Relaxed point defects in HgBeTe2 (Pna21)

Each is one defect in a periodic cell, named by the atoms that it adds and removes. Nearby atoms may have rearranged, and its site needn't be the most stable one. Unless it was free, the lattice is the bulk crystal's, which may come from another functional.

One interstitial H atom (Be12HHg12Te24, charge +1), loosely relaxed in r2SCAN+rVV10:
49
Lattice="-7.3271 0 7.0521 0 -8.5778 7.0521 7.3271 8.5778 7.0521" pbc="T T T"
Te 0.517 0.787 2.414
Be -0.545 -1.116 3.531
Te -0.437 -0.833 5.975
Te 3.281 5.18 5.955
Te -0.738 -5.564 6.394
Te -4.397 1.306 6.393
Te 2.918 1.314 6.418
Te -0.713 3.079 6.426
Hg 0.633 -3.223 6.947
Hg -3.022 -1.073 7.109
Be 0.572 1.107 7.067
Be 4.255 3.243 7.056
Te -3.292 -5.113 9.467
Te 0.452 0.911 9.498
Te -3.229 3.465 9.508
Te 4.116 3.464 9.493
Te 0.885 -2.744 9.805
Te -6.571 -3.041 9.93
Te -2.914 -1.226 9.906
Te 4.47 -1.193 9.915
Te 0.765 5.565 9.884
Te 4.436 7.341 9.902
H 0.252 -4.172 10.477
Be -4.215 -3.172 10.605
Be 3.223 -3.141 10.597
Be -0.605 -0.974 10.616
Hg 6.688 3.181 10.633
Be 3.118 5.389 10.563
Hg -4.342 -7.507 10.653
Hg -4.265 1.132 10.699
Hg 3.035 1.143 10.65
Hg -0.64 3.25 10.664
Hg -1.03 -5.944 10.779
Te -4.055 -3.407 13.026
Te -0.451 -0.821 13.035
Te 3.252 5.163 12.997
Te 2.924 1.29 13.435
Te -0.712 3.066 13.444
Be -6.742 -7.492 14.084
Be -3.09 -5.34 14.128
Hg 0.728 -3.105 14.14
Be 0.58 1.117 14.1
Be 4.228 3.229 14.078
Hg -3.021 -1.046 14.181
Hg 4.354 -1.042 14.165
Hg 0.689 5.402 14.182
Te 0.452 0.871 16.53
Be -0.515 -1.073 17.627
Te -0.407 -0.862 20.069

One interstitial H atom (Be12HHg12Te24, charge -1), loosely relaxed in r2SCAN+rVV10:
49
Lattice="-7.3271 0 7.0521 0 -8.5778 7.0521 7.3271 8.5778 7.0521" pbc="T T T"
Te 0.361 0.79 2.44
Be -0.608 -1.184 3.493
Te -0.456 -0.831 5.908
Te 3.253 5.098 5.896
Te -0.797 -5.532 6.311
Te -4.347 1.238 6.317
Te 2.91 1.228 6.376
Te -0.691 3.073 6.389
Be 0.555 1.085 7.033
Be 4.226 3.168 7.014
Hg 0.531 -3.176 7.077
Hg -3.025 -1.158 7.077
Be 1.046 -6.523 7.537
H 1.603 -5.493 8.227
Te -3.287 3.357 9.434
Te -3.25 -5.199 9.46
Te 0.408 0.822 9.464
Te 4.075 3.367 9.462
Te -6.598 -3.074 9.816
Te 4.385 7.254 9.827
Te 0.694 -3.057 9.879
Te -2.938 -1.299 9.878
Te 4.38 -1.333 9.854
Te 0.733 5.477 9.876
Be -4.246 -3.265 10.53
Be 3.06 -3.28 10.513
Be 3.092 5.307 10.536
Hg -4.366 -7.554 10.574
Hg -0.649 -5.45 10.645
Be -0.581 -1.125 10.554
Hg -4.419 1.02 10.626
Hg 2.98 1.026 10.62
Hg 6.704 3.132 10.56
Hg -0.781 3.162 10.58
Te -4.151 -3.505 12.963
Te -0.472 -0.899 12.995
Te 3.191 5.09 12.971
Te 2.903 1.2 13.415
Te -0.742 2.992 13.397
Be -3.05 -5.408 14.031
Hg 0.534 5.433 14.026
Hg 0.729 -3.162 14.148
Hg -3.058 -1.186 14.112
Hg 4.463 -1.147 14.055
Be 0.549 1.045 14.062
Be 4.186 3.174 14.069
Te 0.391 0.766 16.485
Be -0.611 -1.21 17.621
Te -0.38 -0.798 19.978
